Relaxed structures: P63/mmc Ru(10-11) on Fd-3m C(110)

4 cells of Ru(10-11) on 6 of C(110), with [11-2-3] along [1-10]; the film is strained by +3.4% and −1.1% in the plane and −0.6% along its normal. The learned potential PET-MAD placed the film on the substrate, for up to three pairs of terminations. DFT then relaxed up to 6 Å on each side of the interface, with the rest of the substrate held and the rest of the film rigid, and the same atoms of each slab alone.

The interface (C132H12Ru48), relaxed in r2SCAN+rVV10:
192
Lattice="-5.0329 0 0 -2.5165 -10.6764 0 0 0 40.32" pbc="T T F"
H -5.034 -9.48 7.403
H -2.518 -9.48 7.403
H -6.292 -7.426 7.404
H -3.775 -7.426 7.404
H -5.034 -5.921 7.403
H -2.518 -5.921 7.403
H -3.775 -3.867 7.404
H -1.259 -3.867 7.404
H -5.034 -2.362 7.403
H -2.518 -2.362 7.403
H -3.775 -0.309 7.404
H -1.259 -0.309 7.404
C -5.033 -8.879 8.315
C -2.517 -8.879 8.315
C -6.291 -8.026 8.315
C -3.775 -8.026 8.315
C -5.033 -5.32 8.315
C -2.517 -5.32 8.315
C -3.775 -4.467 8.315
C -1.258 -4.467 8.315
C -5.033 -1.761 8.315
C -2.517 -1.761 8.315
C -3.775 -0.909 8.315
C -1.258 -0.909 8.315
C -6.292 -10.674 9.543
C -3.775 -10.674 9.543
C -5.033 -9.791 9.544
C -2.517 -9.791 9.544
C -6.292 -7.115 9.543
C -3.775 -7.115 9.543
C -5.033 -6.232 9.544
C -2.517 -6.232 9.544
C -3.775 -3.556 9.543
C -1.259 -3.556 9.543
C -5.033 -2.673 9.544
C -2.517 -2.673 9.544
C -5.033 -8.898 10.799
C -2.516 -8.898 10.799
C -6.292 -8.008 10.799
C -3.775 -8.008 10.799
C -5.033 -5.339 10.799
C -2.516 -5.339 10.799
C -3.775 -4.449 10.799
C -1.259 -4.449 10.799
C -5.033 -1.78 10.799
C -2.516 -1.78 10.799
C -3.775 -0.89 10.799
C -1.259 -0.89 10.799
C -5.033 -9.787 12.054
C -2.517 -9.787 12.054
C -6.291 -7.118 12.054
C -3.775 -7.118 12.054
C -5.033 -6.228 12.054
C -2.517 -6.228 12.054
C -3.775 -3.559 12.054
C -1.258 -3.559 12.054
C -5.033 -2.669 12.054
C -2.517 -2.669 12.054
C -3.775 0 12.054
C -1.258 0 12.054
C -5.033 -8.897 13.312
C -2.517 -8.897 13.312
C -6.291 -8.007 13.312
C -3.775 -8.007 13.312
C -5.033 -5.338 13.312
C -2.517 -5.338 13.312
C -3.775 -4.449 13.312
C -1.258 -4.449 13.312
C -5.033 -1.779 13.312
C -2.517 -1.779 13.312
C -3.775 -0.89 13.312
C -1.258 -0.89 13.312
C -5.033 -9.787 14.57
C -2.517 -9.787 14.57
C -6.291 -7.118 14.57
C -3.775 -7.118 14.57
C -5.033 -6.228 14.57
C -2.517 -6.228 14.57
C -3.775 -3.559 14.57
C -1.258 -3.559 14.57
C -5.033 -2.669 14.57
C -2.517 -2.669 14.57
C -3.775 0 14.57
C -1.258 0 14.57
C -5.033 -8.897 15.828
C -2.517 -8.897 15.828
C -6.291 -8.007 15.828
C -3.775 -8.007 15.828
C -5.033 -5.338 15.828
C -2.517 -5.338 15.828
C -3.775 -4.449 15.828
C -1.258 -4.449 15.828
C -5.033 -1.779 15.828
C -2.517 -1.779 15.828
C -3.775 -0.89 15.828
C -1.258 -0.89 15.828
C -5.033 -9.787 17.087
C -2.517 -9.787 17.087
C -6.291 -7.118 17.087
C -3.775 -7.118 17.087
C -5.033 -6.228 17.087
C -2.517 -6.228 17.087
C -3.775 -3.559 17.087
C -1.258 -3.559 17.087
C -5.033 -2.669 17.087
C -2.517 -2.669 17.087
C -3.775 0 17.087
C -1.258 0 17.087
C -5.038 -8.894 18.33
C -2.514 -8.888 18.349
C -6.291 -8.005 18.337
C -3.775 -8.01 18.335
C -5.032 -5.333 18.338
C -2.518 -5.337 18.344
C -1.258 -4.453 18.336
C -1.254 -0.887 18.349
C -3.776 -4.45 18.352
C -5.032 -1.781 18.355
C -2.517 -1.782 18.353
C -3.778 -0.891 18.358
C -6.296 -10.649 19.63
C -3.775 -10.617 19.604
C -5.036 -9.787 19.585
C -2.511 -9.76 19.643
C -6.284 -7.098 19.59
C -3.778 -7.104 19.582
C -2.521 -6.251 19.594
C -5.028 -6.24 19.577
C -3.777 -3.57 19.642
C -1.257 -3.575 19.613
C -5.04 -2.703 19.637
C -2.516 -2.71 19.62
C -1.282 -0.907 20.736
C -5.019 -8.862 20.771
C -6.247 -8.005 20.804
C -3.8 -7.996 20.806
C -5.018 -5.372 20.842
C -2.515 -5.354 20.835
C -1.267 -4.554 20.76
C -5.066 -1.71 20.787
C -2.506 -1.74 20.764
C -3.778 -0.948 20.812
C -2.503 -8.79 20.87
C -3.756 -4.512 20.865
Ru -5.038 -7.048 22.453
Ru -4.507 -9.758 22.604
Ru -1.348 -1.786 22.595
Ru -5.714 -4.34 22.66
Ru -2.532 -6.271 22.81
Ru -7.036 -9.09 22.902
Ru -3.251 -3.721 22.888
Ru -3.824 -0.963 22.898
Ru -3.726 -8.107 24.506
Ru -4.309 -5.512 24.538
Ru -4.957 -2.755 24.573
Ru -0.534 -0.136 24.576
Ru -5.587 -10.099 24.895
Ru -6.217 -7.413 24.85
Ru -1.812 -4.752 24.866
Ru -2.447 -2.076 24.933
Ru -2.288 -9.15 26.589
Ru -2.917 -6.487 26.595
Ru -3.533 -3.827 26.594
Ru -4.176 -1.131 26.62
Ru -4.787 -8.427 26.921
Ru -5.42 -5.766 26.923
Ru -1.003 -3.099 26.943
Ru -1.648 -0.418 26.939
Ru -5.914 -10.187 28.614
Ru -6.543 -7.517 28.614
Ru -2.14 -4.848 28.614
Ru -2.769 -2.179 28.614
Ru -3.375 -9.463 28.957
Ru -4.004 -6.794 28.957
Ru -4.633 -4.125 28.957
Ru -5.262 -1.456 28.957
Ru -5.126 -8.55 30.689
Ru -5.755 -5.881 30.689
Ru -1.351 -3.212 30.689
Ru -1.98 -0.543 30.689
Ru -6.991 -10.485 31
Ru -2.587 -7.816 31
Ru -3.216 -5.147 31
Ru -3.845 -2.478 31
Ru -3.777 -9.613 32.652
Ru -4.406 -6.944 32.652
Ru -5.035 -4.274 32.652
Ru -0.632 -1.605 32.652
Ru -6.239 -8.857 32.938
Ru -1.835 -6.188 32.938
Ru -2.464 -3.519 32.938
Ru -3.093 -0.85 32.938

The slab of Fd-3m C(110) alone (C132H12), relaxed in r2SCAN+rVV10:
144
Lattice="-5.0329 0 0 -2.5165 -10.6764 0 0 0 26.88" pbc="T T F"
H -5.034 -9.48 6.792
H -2.518 -9.48 6.792
H -6.292 -7.426 6.793
H -3.775 -7.426 6.793
H -5.034 -5.921 6.792
H -2.518 -5.921 6.792
H -3.775 -3.867 6.793
H -1.259 -3.867 6.793
H -5.034 -2.362 6.792
H -2.518 -2.362 6.792
H -3.775 -0.309 6.793
H -1.259 -0.309 6.793
C -5.033 -8.879 7.704
C -2.517 -8.879 7.704
C -6.291 -8.026 7.704
C -3.775 -8.026 7.704
C -5.033 -5.32 7.704
C -2.517 -5.32 7.704
C -3.775 -4.467 7.704
C -1.258 -4.467 7.704
C -5.033 -1.761 7.704
C -2.517 -1.761 7.704
C -3.775 -0.909 7.704
C -1.258 -0.909 7.704
C -6.292 -10.674 8.932
C -3.775 -10.674 8.932
C -5.033 -9.791 8.933
C -2.517 -9.791 8.933
C -6.292 -7.115 8.932
C -3.775 -7.115 8.932
C -5.033 -6.232 8.933
C -2.517 -6.232 8.933
C -3.775 -3.556 8.932
C -1.259 -3.556 8.932
C -5.033 -2.673 8.933
C -2.517 -2.673 8.933
C -5.033 -8.898 10.188
C -2.516 -8.898 10.188
C -6.292 -8.008 10.188
C -3.775 -8.008 10.188
C -5.033 -5.339 10.188
C -2.516 -5.339 10.188
C -3.775 -4.449 10.188
C -1.259 -4.449 10.188
C -5.033 -1.78 10.188
C -2.516 -1.78 10.188
C -3.775 -0.89 10.188
C -1.259 -0.89 10.188
C -5.033 -9.787 11.443
C -2.517 -9.787 11.443
C -6.291 -7.118 11.443
C -3.775 -7.118 11.443
C -5.033 -6.228 11.443
C -2.517 -6.228 11.443
C -3.775 -3.559 11.443
C -1.258 -3.559 11.443
C -5.033 -2.669 11.443
C -2.517 -2.669 11.443
C -3.775 0 11.443
C -1.258 0 11.443
C -5.033 -8.897 12.701
C -2.517 -8.897 12.701
C -6.291 -8.007 12.701
C -3.775 -8.007 12.701
C -5.033 -5.338 12.701
C -2.517 -5.338 12.701
C -3.775 -4.449 12.701
C -1.258 -4.449 12.701
C -5.033 -1.779 12.701
C -2.517 -1.779 12.701
C -3.775 -0.89 12.701
C -1.258 -0.89 12.701
C -5.033 -9.787 13.959
C -2.517 -9.787 13.959
C -6.291 -7.118 13.959
C -3.775 -7.118 13.959
C -5.033 -6.228 13.959
C -2.517 -6.228 13.959
C -3.775 -3.559 13.959
C -1.258 -3.559 13.959
C -5.033 -2.669 13.959
C -2.517 -2.669 13.959
C -3.775 0 13.959
C -1.258 0 13.959
C -5.033 -8.897 15.217
C -2.517 -8.897 15.217
C -6.291 -8.007 15.217
C -3.775 -8.007 15.217
C -5.033 -5.338 15.217
C -2.517 -5.338 15.217
C -3.775 -4.449 15.217
C -1.258 -4.449 15.217
C -5.033 -1.779 15.217
C -2.517 -1.779 15.217
C -3.775 -0.89 15.217
C -1.258 -0.89 15.217
C -5.033 -9.787 16.476
C -2.517 -9.787 16.476
C -6.291 -7.118 16.476
C -3.775 -7.118 16.476
C -5.033 -6.228 16.476
C -2.517 -6.228 16.476
C -3.775 -3.559 16.476
C -1.258 -3.559 16.476
C -5.033 -2.669 16.476
C -2.517 -2.669 16.476
C -3.775 0 16.476
C -1.258 0 16.476
C -5.034 -8.895 17.731
C -2.516 -8.897 17.732
C -6.292 -8.009 17.732
C -3.774 -8.011 17.73
C -5.035 -5.337 17.73
C -2.518 -5.338 17.732
C -3.776 -4.454 17.729
C -1.26 -4.453 17.729
C -5.034 -1.777 17.73
C -2.52 -1.776 17.73
C -3.778 -0.891 17.731
C -1.26 -0.894 17.729
C -6.29 -10.64 19.023
C -3.774 -10.64 19.02
C -5.032 -9.823 19.024
C -2.515 -9.825 19.024
C -6.29 -7.08 19.024
C -3.775 -7.082 19.023
C -5.032 -6.263 19.024
C -2.517 -6.264 19.025
C -3.775 -3.527 19.022
C -1.259 -3.527 19.023
C -5.033 -2.707 19.022
C -2.517 -2.706 19.021
C -5.033 -8.791 20.078
C -2.517 -8.792 20.079
C -6.292 -8.113 20.078
C -3.775 -8.114 20.078
C -5.031 -5.233 20.08
C -2.515 -5.234 20.081
C -3.773 -4.557 20.079
C -1.256 -4.557 20.08
C -5.035 -1.673 20.076
C -2.518 -1.67 20.074
C -3.777 -0.994 20.079
C -1.259 -0.993 20.076

The strained slab of P63/mmc Ru(10-11) alone (Ru48), relaxed in r2SCAN+rVV10:
48
Lattice="-5.0329 0 0 -2.5165 -10.6764 0 0 0 24" pbc="T T F"
Ru -4.497 -9.741 6.85
Ru -5.127 -7.072 6.85
Ru -5.756 -4.403 6.85
Ru -1.352 -1.734 6.85
Ru -6.952 -8.961 7.127
Ru -2.548 -6.292 7.127
Ru -3.177 -3.623 7.127
Ru -3.806 -0.954 7.127
Ru -3.727 -8.102 8.765
Ru -4.356 -5.434 8.765
Ru -4.986 -2.764 8.765
Ru -0.582 -0.096 8.765
Ru -5.59 -10.035 9.085
Ru -6.219 -7.366 9.085
Ru -1.815 -4.696 9.085
Ru -2.444 -2.027 9.085
Ru -2.297 -9.107 10.821
Ru -2.926 -6.438 10.821
Ru -3.555 -3.769 10.821
Ru -4.184 -1.099 10.821
Ru -4.794 -8.387 11.16
Ru -5.423 -5.718 11.16
Ru -1.019 -3.049 11.16
Ru -1.648 -0.38 11.16
Ru -5.92 -10.142 12.835
Ru -6.549 -7.472 12.835
Ru -2.145 -4.803 12.835
Ru -2.774 -2.134 12.835
Ru -3.38 -9.418 13.178
Ru -4.009 -6.749 13.178
Ru -4.639 -4.08 13.178
Ru -5.268 -1.411 13.178
Ru -5.131 -8.505 14.91
Ru -5.76 -5.836 14.91
Ru -1.356 -3.167 14.91
Ru -1.986 -0.498 14.91
Ru -6.996 -10.44 15.221
Ru -2.592 -7.771 15.221
Ru -3.221 -5.102 15.221
Ru -3.851 -2.433 15.221
Ru -3.783 -9.568 16.873
Ru -4.412 -6.899 16.873
Ru -5.041 -4.23 16.873
Ru -0.637 -1.56 16.873
Ru -6.244 -8.812 17.159
Ru -1.84 -6.143 17.159
Ru -2.47 -3.474 17.159
Ru -3.099 -0.805 17.159
